Relaxed structures: I-42m Zr3GeO8(001) on P-3m1 Ge2Sb2Te5(0001)

3 cells of Zr3GeO8(001) on 5 of Ge2Sb2Te5(0001), with [1-10] along [1-100]; the film is strained by +3.8% and −0.2% in the plane and −0.9% along its normal. The learned potential PET-MAD placed the film on the substrate, for up to three pairs of terminations. DFT then relaxed up to 6 Å on each side of the interface, with the rest of the substrate held and the rest of the film rigid, and the same atoms of each slab alone.

The interface (32 Ge, 96 O, 20 Sb, 50 Te and 36 Zr atoms), relaxed in r2SCAN+rVV10:
234
Lattice="0 7.3495 0 -10.6082 -3.6748 0 0 0 67.2" pbc="T T F"
Te -8.483 -2.448 6.553
Te -10.605 1.227 6.553
Te -6.362 1.227 6.553
Te -2.118 1.227 6.553
Te -4.24 4.902 6.553
Sb -10.603 -3.671 8.259
Sb -8.481 0.004 8.259
Sb -4.238 0.004 8.259
Sb -6.359 3.679 8.259
Sb -2.116 3.679 8.259
Te -10.606 -1.223 10.275
Te -6.363 -1.223 10.275
Te -8.485 2.452 10.275
Te -4.241 2.452 10.275
Te -2.12 6.127 10.275
Ge -8.486 -2.45 11.935
Ge -6.365 1.225 11.935
Ge -2.122 1.225 11.935
Ge -4.243 4.9 11.935
Ge 0 4.9 11.935
Te -8.486 0 13.653
Te -4.243 0 13.653
Te 0 0 13.653
Te -6.365 3.675 13.653
Te -2.122 3.675 13.653
Ge -6.365 -1.225 15.372
Ge -8.486 2.45 15.372
Ge -4.243 2.45 15.372
Ge 0 2.45 15.372
Ge -2.122 6.125 15.372
Te -8.486 -2.45 17.032
Te -6.365 1.225 17.032
Te -2.122 1.225 17.032
Te -4.243 4.9 17.032
Te 0 4.9 17.032
Sb -8.486 0 19.061
Sb -4.243 0 19.061
Sb 0 0 19.061
Sb -6.365 3.675 19.061
Sb -2.122 3.675 19.061
Te -6.365 -1.225 20.763
Te -8.486 2.45 20.763
Te -4.243 2.45 20.763
Te 0 2.45 20.763
Te -2.122 6.125 20.763
Te -8.486 -2.45 23.874
Te -6.365 1.225 23.874
Te -2.122 1.225 23.874
Te -4.243 4.9 23.874
Te 0 4.9 23.874
Sb -8.486 0 25.576
Sb -4.243 0 25.576
Sb 0 0 25.576
Sb -6.365 3.675 25.576
Sb -2.122 3.675 25.576
Te -6.365 -1.225 27.606
Te -8.486 2.45 27.606
Te -4.243 2.45 27.606
Te 0 2.45 27.606
Te -2.122 6.125 27.606
Ge -8.486 -2.45 29.265
Ge -6.365 1.225 29.265
Ge -2.122 1.225 29.265
Ge -4.243 4.9 29.265
Ge 0 4.9 29.265
Te -8.486 0 30.984
Te -4.243 0 30.984
Te 0 0 30.984
Te -6.365 3.675 30.984
Te -2.122 3.675 30.984
Ge -6.365 -1.225 32.703
Ge -8.486 2.45 32.703
Ge -4.243 2.45 32.703
Ge 0 2.45 32.703
Ge -2.122 6.125 32.703
Te -8.486 -2.444 34.357
Te -6.376 1.224 34.39
Te -2.121 1.22 34.393
Te -4.246 4.935 34.375
Te -0.012 4.911 34.35
Sb -8.464 0.032 36.377
Sb -4.242 0.021 36.358
Sb -0.026 0.032 36.367
Sb -6.381 3.7 36.445
Sb -2.117 3.698 36.45
Te -6.41 -1.194 38.08
Te -8.444 2.441 38.107
Te -0.046 2.442 38.113
Te -4.243 2.527 38.134
Te -2.103 6.152 38.073
O -9.328 -3.021 40.703
O -9.598 0.657 40.71
O -5.793 0.662 40.706
O -2.523 0.677 40.712
O -6.057 4.301 40.715
O -2.26 4.285 40.709
Ge -4.159 0.659 41.424
Ge -7.694 4.33 41.423
Ge -0.624 4.328 41.423
Zr -7.692 0.656 41.622
Zr -0.618 0.661 41.621
Zr -4.155 4.289 41.623
O -7.702 -1.426 42.315
O -4.154 -0.939 42.316
O -4.174 2.237 42.344
O -7.698 2.745 42.34
O -0.612 2.746 42.345
O -0.649 5.925 42.309
O -9.855 -3.005 43.276
O -9.035 0.679 43.28
O -6.323 0.666 43.278
O -1.959 0.677 43.281
O -5.497 4.344 43.282
O -2.784 4.336 43.278
Zr -9.44 -1.185 44.1
Zr -5.831 -1.173 44.113
Zr -9.364 2.511 44.12
Zr -5.901 2.481 44.105
Zr -2.295 2.504 44.125
Zr -2.366 6.157 44.093
O -7.643 -1.386 45.047
O -4.095 -0.553 45.007
O -7.629 3.121 45.019
O -0.558 3.12 45.021
O -0.571 5.962 45.045
O -4.106 2.291 45.058
O -9.668 -2.73 45.836
O -6.131 0.948 45.838
O -9.136 0.975 45.845
O -2.064 0.975 45.847
O -2.595 4.623 45.837
O -5.6 4.652 45.846
Zr -4.095 0.911 46.725
Zr -7.63 4.586 46.725
Zr -0.558 4.586 46.725
Ge -7.631 0.911 46.778
Ge -0.559 0.911 46.778
Ge -4.095 4.586 46.778
O -4.091 -1.202 47.672
O -7.644 -0.651 47.67
O -7.627 2.473 47.672
O -0.555 2.473 47.672
O -4.107 3.023 47.67
O -0.571 6.698 47.67
O -9.015 -2.77 48.394
O -9.79 0.917 48.393
O -5.479 0.904 48.394
O -2.717 0.917 48.393
O -6.253 4.592 48.393
O -1.943 4.579 48.394
Zr -9.399 -0.925 49.299
Zr -5.863 -0.926 49.311
Zr -9.399 2.749 49.311
Zr -2.327 2.749 49.311
Zr -5.863 2.75 49.299
Zr -2.327 6.425 49.299
O -4.09 -1.337 50.272
O -7.638 -0.513 50.271
O -7.626 2.338 50.272
O -0.554 2.338 50.272
O -4.102 3.162 50.271
O -0.566 6.836 50.271
O -9.124 -2.773 50.99
O -9.676 0.923 50.99
O -5.588 0.902 50.99
O -2.604 0.923 50.99
O -6.14 4.598 50.99
O -2.051 4.577 50.99
Zr -7.63 0.911 51.905
Zr -0.558 0.911 51.905
Zr -4.095 4.586 51.905
Ge -4.095 0.911 51.957
Ge -7.631 4.586 51.957
Ge -0.559 4.586 51.957
O -4.107 -0.651 52.85
O -7.644 3.023 52.85
O -0.571 3.023 52.85
O -7.627 -1.202 52.851
O -4.091 2.473 52.851
O -0.555 6.147 52.851
O -9.79 -2.758 53.572
O -9.015 0.904 53.574
O -6.253 0.917 53.572
O -1.943 0.904 53.574
O -5.479 4.579 53.574
O -2.717 4.592 53.572
Zr -9.399 -0.926 54.491
Zr -5.863 -0.925 54.478
Zr -9.399 2.75 54.478
Zr -5.863 2.749 54.491
Zr -2.327 2.75 54.478
Zr -2.327 6.424 54.491
O -7.626 -1.337 55.452
O -4.102 -0.513 55.45
O -4.09 2.338 55.452
O -7.638 3.162 55.45
O -0.566 3.162 55.45
O -0.553 6.013 55.452
O -9.654 -2.756 56.185
O -9.143 0.904 56.186
O -6.118 0.919 56.185
O -2.071 0.904 56.186
O -5.607 4.579 56.186
O -2.582 4.594 56.185
Ge -7.63 0.911 57.123
Zr -4.094 0.91 57.109
Ge -0.558 0.911 57.123
Zr -7.63 4.585 57.109
Ge -4.095 4.586 57.123
Zr -0.558 4.584 57.109
O -4.101 -1.193 57.983
O -7.63 -0.657 57.981
O -7.637 2.481 57.983
O -0.565 2.482 57.983
O -4.094 3.017 57.981
O -0.558 6.692 57.981
O -9.045 -2.762 58.824
O -9.759 0.911 58.822
O -5.509 0.913 58.824
O -2.687 0.911 58.822
O -6.223 4.586 58.822
O -1.973 4.587 58.824
Zr -9.402 -0.926 59.66
Zr -5.866 -0.925 59.657
Zr -9.402 2.75 59.657
Zr -5.866 2.749 59.66
Zr -2.33 2.75 59.657
Zr -2.33 6.424 59.66
O -4.098 -1.044 60.622
O -7.634 -0.807 60.623
O -7.635 2.631 60.622
O -0.562 2.631 60.622
O -4.098 2.867 60.623
O -0.562 6.542 60.623

The strained slab of I-42m Zr3GeO8(001) alone (12 Ge, 96 O and 36 Zr atoms), relaxed in r2SCAN+rVV10:
144
Lattice="0 7.3495 0 -10.6082 -3.6748 0 0 0 33.6" pbc="T T F"
O -9.352 -3.05 6.838
O -9.603 0.641 6.849
O -5.816 0.625 6.838
O -2.531 0.641 6.848
O -6.067 4.316 6.848
O -2.28 4.3 6.838
Ge -4.174 0.642 7.547
Ge -7.71 4.317 7.547
Ge -0.638 4.317 7.547
Zr -7.703 0.63 7.769
Zr -0.631 0.63 7.769
Zr -4.168 4.305 7.769
O -7.735 -1.445 8.453
O -4.167 -0.942 8.469
O -4.199 2.23 8.453
O -7.704 2.732 8.469
O -0.631 2.732 8.469
O -0.663 5.905 8.453
O -9.864 -3.024 9.424
O -9.037 0.665 9.429
O -6.328 0.651 9.424
O -1.965 0.665 9.429
O -5.501 4.34 9.429
O -2.792 4.325 9.424
Zr -9.421 -1.209 10.237
Zr -5.885 2.466 10.237
Zr -2.349 6.141 10.237
Zr -5.809 -1.176 10.268
Zr -9.346 2.499 10.268
Zr -2.273 2.499 10.268
O -7.628 -1.395 11.191
O -4.073 -0.562 11.158
O -4.092 2.28 11.19
O -7.609 3.113 11.158
O -0.537 3.113 11.158
O -0.556 5.955 11.191
O -9.647 -2.739 11.98
O -6.111 0.936 11.98
O -9.117 0.978 11.995
O -2.045 0.978 11.995
O -2.575 4.61 11.98
O -5.581 4.652 11.994
Ge -7.611 0.906 12.922
Zr -4.074 0.906 12.869
Ge -0.538 0.906 12.922
Zr -7.609 4.58 12.869
Ge -4.074 4.581 12.922
Zr -0.537 4.58 12.869
O -4.07 -1.208 13.816
O -7.622 -0.656 13.815
O -7.606 2.467 13.816
O -0.534 2.467 13.816
O -4.087 3.018 13.815
O -0.55 6.693 13.815
O -8.994 -2.776 14.538
O -9.768 0.912 14.537
O -5.458 0.899 14.538
O -2.696 0.912 14.537
O -6.232 4.586 14.537
O -1.922 4.574 14.538
Zr -9.378 -0.93 15.443
Zr -5.842 2.745 15.443
Zr -2.306 6.42 15.443
Zr -5.842 -0.931 15.455
Zr -9.378 2.743 15.455
Zr -2.306 2.744 15.455
O -4.069 -1.342 16.417
O -7.617 -0.518 16.415
O -7.605 2.333 16.417
O -0.533 2.333 16.417
O -4.081 3.156 16.415
O -0.545 6.831 16.415
O -9.103 -2.778 17.135
O -9.655 0.918 17.134
O -5.566 0.896 17.135
O -2.583 0.918 17.134
O -6.119 4.593 17.134
O -2.03 4.571 17.135
Zr -7.609 0.906 18.049
Zr -0.537 0.906 18.049
Zr -4.074 4.58 18.049
Ge -4.074 0.906 18.102
Ge -7.611 4.581 18.102
Ge -0.538 4.581 18.102
O -7.606 -1.207 18.996
O -4.087 -0.656 18.994
O -4.07 2.467 18.996
O -7.622 3.018 18.994
O -0.55 3.018 18.994
O -0.534 6.142 18.996
O -9.768 -2.763 19.717
O -8.994 0.899 19.718
O -6.232 0.912 19.717
O -1.922 0.899 19.718
O -5.458 4.574 19.718
O -2.696 4.586 19.717
Zr -9.378 -0.931 20.635
Zr -5.842 -0.93 20.623
Zr -9.378 2.745 20.623
Zr -5.842 2.744 20.635
Zr -2.306 2.745 20.623
Zr -2.306 6.418 20.635
O -7.605 -1.342 21.596
O -4.081 -0.518 21.595
O -4.069 2.333 21.596
O -7.617 3.156 21.595
O -0.545 3.156 21.595
O -0.532 6.008 21.596
O -9.633 -2.761 22.329
O -9.122 0.899 22.33
O -6.097 0.914 22.329
O -2.05 0.899 22.33
O -5.586 4.574 22.33
O -2.561 4.589 22.329
Ge -7.609 0.906 23.267
Zr -4.073 0.904 23.253
Ge -0.537 0.906 23.267
Zr -7.609 4.579 23.253
Ge -4.074 4.581 23.267
Zr -0.537 4.579 23.253
O -4.08 -1.199 24.128
O -7.609 -0.663 24.126
O -7.616 2.476 24.128
O -0.544 2.476 24.128
O -4.073 3.012 24.126
O -0.537 6.687 24.126
O -9.024 -2.768 24.969
O -9.738 0.906 24.967
O -5.488 0.907 24.969
O -2.666 0.906 24.967
O -6.202 4.581 24.967
O -1.952 4.582 24.969
Zr -9.381 -0.931 25.804
Zr -5.845 -0.93 25.802
Zr -9.381 2.744 25.802
Zr -5.845 2.744 25.804
Zr -2.309 2.744 25.802
Zr -2.309 6.418 25.804
O -4.077 -1.049 26.767
O -7.613 -0.813 26.768
O -7.614 2.626 26.767
O -0.541 2.626 26.767
O -4.077 2.862 26.768
O -0.541 6.537 26.768

The interface (32 Ge, 96 O, 20 Sb, 50 Te and 36 Zr atoms), relaxed in r2SCAN+rVV10:
234
Lattice="0 7.3495 0 -10.6082 -3.6748 0 0 0 67.2" pbc="T T F"
Te -8.483 -2.448 6.621
Te -10.605 1.227 6.621
Te -6.362 1.227 6.621
Te -2.118 1.227 6.621
Te -4.24 4.902 6.621
Sb -10.603 -3.671 8.327
Sb -8.481 0.004 8.327
Sb -4.238 0.004 8.327
Sb -6.359 3.679 8.327
Sb -2.116 3.679 8.327
Te -10.606 -1.223 10.343
Te -6.363 -1.223 10.343
Te -8.485 2.452 10.343
Te -4.241 2.452 10.343
Te -2.12 6.127 10.343
Ge -8.486 -2.45 12.003
Ge -6.365 1.225 12.003
Ge -2.122 1.225 12.003
Ge -4.243 4.9 12.003
Ge 0 4.9 12.003
Te -8.486 0 13.721
Te -4.243 0 13.721
Te 0 0 13.721
Te -6.365 3.675 13.721
Te -2.122 3.675 13.721
Ge -6.365 -1.225 15.44
Ge -8.486 2.45 15.44
Ge -4.243 2.45 15.44
Ge 0 2.45 15.44
Ge -2.122 6.125 15.44
Te -8.486 -2.45 17.099
Te -6.365 1.225 17.099
Te -2.122 1.225 17.099
Te -4.243 4.9 17.099
Te 0 4.9 17.099
Sb -8.486 0 19.129
Sb -4.243 0 19.129
Sb 0 0 19.129
Sb -6.365 3.675 19.129
Sb -2.122 3.675 19.129
Te -6.365 -1.225 20.831
Te -8.486 2.45 20.831
Te -4.243 2.45 20.831
Te 0 2.45 20.831
Te -2.122 6.125 20.831
Te -8.486 -2.45 23.942
Te -6.365 1.225 23.942
Te -2.122 1.225 23.942
Te -4.243 4.9 23.942
Te 0 4.9 23.942
Sb -8.486 0 25.645
Sb -4.243 0 25.645
Sb 0 0 25.645
Sb -6.365 3.675 25.645
Sb -2.122 3.675 25.645
Te -6.365 -1.225 27.674
Te -8.486 2.45 27.674
Te -4.243 2.45 27.674
Te 0 2.45 27.674
Te -2.122 6.125 27.674
Ge -8.486 -2.45 29.333
Ge -6.365 1.225 29.333
Ge -2.122 1.225 29.333
Ge -4.243 4.9 29.333
Ge 0 4.9 29.333
Te -8.486 0 31.052
Te -4.243 0 31.052
Te 0 0 31.052
Te -6.365 3.675 31.052
Te -2.122 3.675 31.052
Ge -6.365 -1.225 32.771
Ge -8.486 2.45 32.771
Ge -4.243 2.45 32.771
Ge 0 2.45 32.771
Ge -2.122 6.125 32.771
Te -8.496 -2.46 34.436
Te -6.371 1.249 34.405
Te -4.244 4.889 34.437
Te -2.131 1.236 34.455
Te -0.001 4.91 34.453
Sb -0.023 0.058 36.442
Sb -2.105 3.733 36.442
Sb -8.486 0.043 36.478
Sb -4.251 0.043 36.476
Sb -6.369 3.728 36.469
Te -8.509 2.45 38.124
Te -4.234 2.45 38.122
Te -10.562 -1.168 38.153
Te -6.373 -1.202 38.205
Te -2.182 6.183 38.153
O -8.432 0.376 40.721
O -4.323 0.375 40.721
O -1.276 1.149 40.706
O -8.037 4.109 40.681
O -4.718 4.109 40.681
O -0.87 4.824 40.706
Zr -8.254 2.214 41.547
Zr -4.501 2.213 41.547
Zr -8.12 -1.469 41.584
Zr -4.635 -1.47 41.584
Zr -0.963 3.01 41.57
Zr -1.183 6.685 41.569
O -6.377 2.038 42.311
O -6.377 -0.822 42.446
O -9.96 2.98 42.429
O -2.794 2.98 42.429
O -9.917 -1.513 42.49
O -2.837 5.836 42.49
O -8.41 0.857 43.337
O -4.344 0.857 43.336
O -7.885 4.421 43.322
O -4.87 4.421 43.322
O -1.359 0.611 43.356
O -0.787 4.285 43.356
Zr -6.377 0.707 44.141
Zr -9.919 -2.962 44.164
Zr -2.835 4.388 44.164
Ge -9.899 0.721 44.293
Ge -2.855 0.721 44.292
Ge -6.377 4.406 44.255
O -6.376 -1.362 45.107
O -9.866 -0.864 45.121
O -2.89 -0.864 45.12
O -9.946 2.308 45.114
O -2.806 2.308 45.114
O -6.379 2.807 45.062
O -7.766 0.722 45.843
O -4.987 0.725 45.843
O -8.516 4.386 45.848
O -4.237 4.383 45.849
O -0.696 0.727 45.852
O -1.449 4.405 45.852
Zr -8.143 -1.118 46.766
Zr -4.607 -1.117 46.754
Zr -8.143 2.558 46.754
Zr -4.607 2.557 46.766
Zr -1.071 2.558 46.754
Zr -1.071 6.232 46.766
O -6.37 -1.528 47.727
O -9.918 -0.705 47.726
O -2.846 -0.705 47.726
O -9.906 2.146 47.727
O -2.834 2.146 47.727
O -6.382 2.97 47.726
O -7.868 0.71 48.446
O -4.884 0.732 48.445
O -0.796 0.71 48.446
O -8.42 4.406 48.445
O -4.332 4.385 48.446
O -1.348 4.406 48.445
Ge -9.912 -2.955 49.413
Zr -9.911 0.719 49.36
Ge -6.376 0.719 49.413
Zr -2.839 0.719 49.36
Zr -6.375 4.394 49.36
Ge -2.839 4.394 49.413
O -9.907 -1.394 50.307
O -6.388 -0.843 50.305
O -6.371 2.281 50.307
O -9.924 2.832 50.305
O -2.852 2.832 50.305
O -2.835 5.956 50.307
O -8.534 0.725 51.028
O -4.223 0.713 51.029
O -1.461 0.725 51.028
O -7.759 4.388 51.029
O -4.998 4.4 51.028
O -0.687 4.388 51.029
Zr -8.143 -1.117 51.934
Zr -4.607 -1.118 51.946
Zr -8.143 2.557 51.946
Zr -4.607 2.558 51.934
Zr -1.071 2.557 51.946
Zr -1.071 6.233 51.934
O -9.906 -1.528 52.907
O -6.382 -0.705 52.906
O -6.37 2.146 52.907
O -9.918 2.97 52.906
O -2.846 2.97 52.906
O -2.834 5.821 52.907
O -8.42 0.732 53.625
O -4.332 0.71 53.625
O -1.348 0.732 53.625
O -7.868 4.385 53.625
O -4.884 4.406 53.625
O -0.796 4.385 53.625
Zr -9.911 -2.955 54.539
Zr -6.375 0.719 54.539
Zr -2.839 4.394 54.539
Ge -9.912 0.719 54.592
Ge -2.839 0.719 54.592
Ge -6.376 4.394 54.592
O -6.371 -1.394 55.486
O -9.924 -0.843 55.485
O -2.852 -0.843 55.485
O -9.907 2.281 55.486
O -2.835 2.281 55.486
O -6.388 2.832 55.485
O -8.543 -2.952 56.243
O -7.749 0.717 56.242
O -5.007 0.723 56.243
O -0.677 0.717 56.242
O -4.213 4.391 56.242
O -1.471 4.397 56.243
Zr -8.144 -1.118 57.136
Zr -4.608 -1.118 57.133
Zr -8.144 2.557 57.133
Zr -4.608 2.557 57.136
Zr -1.072 2.557 57.133
Zr -1.072 6.232 57.136
O -6.377 -1.558 58.031
O -9.913 -0.67 58.028
O -2.841 -0.67 58.028
O -9.913 2.117 58.031
O -2.841 2.117 58.031
O -6.377 3.005 58.028
O -7.903 0.725 58.964
O -4.847 0.726 58.966
O -0.831 0.726 58.964
O -8.383 4.4 58.966
O -4.367 4.4 58.964
O -1.311 4.4 58.966
Zr -9.911 0.722 59.678
Zr -2.839 0.722 59.678
Zr -6.375 4.397 59.678
Ge -9.912 -2.951 59.939
Ge -6.376 0.724 59.939
Ge -2.84 4.398 59.939
O -9.913 -1.264 60.588
O -6.376 -0.962 60.588
O -6.377 2.411 60.588
O -9.912 2.712 60.588
O -2.84 2.712 60.588
O -2.841 6.086 60.588

The strained slab of I-42m Zr3GeO8(001) alone (12 Ge, 96 O and 36 Zr atoms), relaxed in r2SCAN+rVV10:
144
Lattice="0 7.3495 0 -10.6082 -3.6748 0 0 0 33.6" pbc="T T F"
O -8.218 1.075 6.838
O -0.996 4.735 6.838
O -7.822 -2.588 6.899
O -4.474 0.219 6.868
O -1.391 1.071 6.898
O -4.755 3.893 6.87
Zr -4.724 -1.626 7.738
Zr -8.15 -0.71 7.743
Zr -4.499 2.048 7.738
Zr -8.023 2.934 7.739
Zr -1.068 2.95 7.742
Zr -1.189 6.593 7.741
O -9.91 3.103 8.492
O -9.912 -1.369 8.566
O -6.316 2.135 8.622
O -2.904 5.808 8.616
O -6.377 -0.732 8.684
O -2.842 2.939 8.681
O -1.333 0.579 9.532
O -8.404 0.708 9.492
O -4.317 0.821 9.541
O -7.882 4.255 9.534
O -0.815 4.387 9.489
O -4.901 4.497 9.542
Zr -9.912 -2.939 10.319
Zr -6.367 0.724 10.344
Zr -2.851 4.398 10.342
Ge -9.914 0.714 10.425
Ge -2.825 0.718 10.482
Ge -6.391 4.393 10.485
O -9.911 2.309 11.24
O -6.423 -1.374 11.312
O -9.916 -0.873 11.268
O -2.873 -0.869 11.301
O -2.792 2.301 11.31
O -6.346 2.806 11.304
O -7.777 0.726 12.027
O -4.984 0.712 12.035
O -0.688 0.715 12.029
O -8.528 4.394 12.029
O -4.23 4.383 12.034
O -1.438 4.404 12.026
Zr -8.14 -1.12 12.948
Zr -4.604 -1.119 12.936
Zr -8.14 2.556 12.936
Zr -4.604 2.555 12.948
Zr -1.068 2.556 12.936
Zr -1.068 6.23 12.948
O -6.367 -1.531 13.909
O -9.915 -0.707 13.908
O -2.843 -0.707 13.908
O -9.903 2.144 13.909
O -2.831 2.144 13.909
O -6.379 2.968 13.908
O -7.865 0.708 14.627
O -4.881 0.729 14.627
O -0.792 0.708 14.627
O -8.417 4.404 14.627
O -4.328 4.383 14.627
O -1.345 4.404 14.627
Zr -9.908 0.717 15.541
Zr -2.835 0.717 15.541
Zr -6.372 4.392 15.541
Ge -9.908 -2.958 15.594
Ge -6.372 0.717 15.594
Ge -2.836 4.392 15.594
O -9.904 -1.396 16.488
O -6.385 -0.845 16.487
O -6.368 2.279 16.488
O -9.921 2.83 16.487
O -2.848 2.83 16.487
O -2.832 5.953 16.488
O -8.53 0.723 17.209
O -4.22 0.711 17.21
O -1.458 0.723 17.209
O -7.756 4.385 17.21
O -4.995 4.398 17.209
O -0.684 4.385 17.21
Zr -8.14 -1.119 18.115
Zr -4.604 -1.12 18.127
Zr -8.14 2.555 18.127
Zr -4.604 2.556 18.115
Zr -1.068 2.555 18.127
Zr -1.068 6.231 18.115
O -9.903 -1.531 19.088
O -6.379 -0.707 19.087
O -6.367 2.144 19.088
O -9.915 2.968 19.087
O -2.843 2.968 19.087
O -2.831 5.819 19.088
O -8.417 0.729 19.806
O -4.328 0.708 19.806
O -1.345 0.729 19.806
O -7.865 4.383 19.806
O -4.881 4.404 19.806
O -0.792 4.383 19.806
Zr -9.908 -2.958 20.721
Zr -6.372 0.717 20.721
Zr -2.835 4.392 20.721
Ge -9.908 0.717 20.773
Ge -2.836 0.717 20.773
Ge -6.372 4.392 20.773
O -6.368 -1.396 21.668
O -9.921 -0.845 21.666
O -2.848 -0.845 21.666
O -9.904 2.279 21.668
O -2.832 2.279 21.668
O -6.385 2.83 21.666
O -8.54 -2.954 22.424
O -7.746 0.715 22.423
O -5.004 0.72 22.424
O -0.674 0.715 22.423
O -4.21 4.389 22.423
O -1.468 4.395 22.424
Zr -8.141 -1.12 23.317
Zr -4.605 -1.121 23.314
Zr -8.141 2.554 23.314
Zr -4.605 2.555 23.317
Zr -1.069 2.554 23.314
Zr -1.068 6.23 23.317
O -6.373 -1.56 24.213
O -9.91 -0.672 24.209
O -2.837 -0.672 24.209
O -9.91 2.115 24.213
O -2.837 2.115 24.213
O -6.373 3.002 24.209
O -7.9 0.723 25.145
O -4.844 0.723 25.147
O -0.828 0.723 25.145
O -8.38 4.398 25.147
O -4.364 4.398 25.145
O -1.308 4.398 25.147
Zr -9.908 0.72 25.859
Zr -2.836 0.72 25.859
Zr -6.372 4.395 25.859
Ge -9.909 -2.953 26.12
Ge -6.373 0.721 26.12
Ge -2.837 4.396 26.12
O -9.91 -1.266 26.77
O -6.373 -0.965 26.769
O -6.374 2.409 26.77
O -9.909 2.71 26.769
O -2.836 2.71 26.769
O -2.838 6.083 26.77
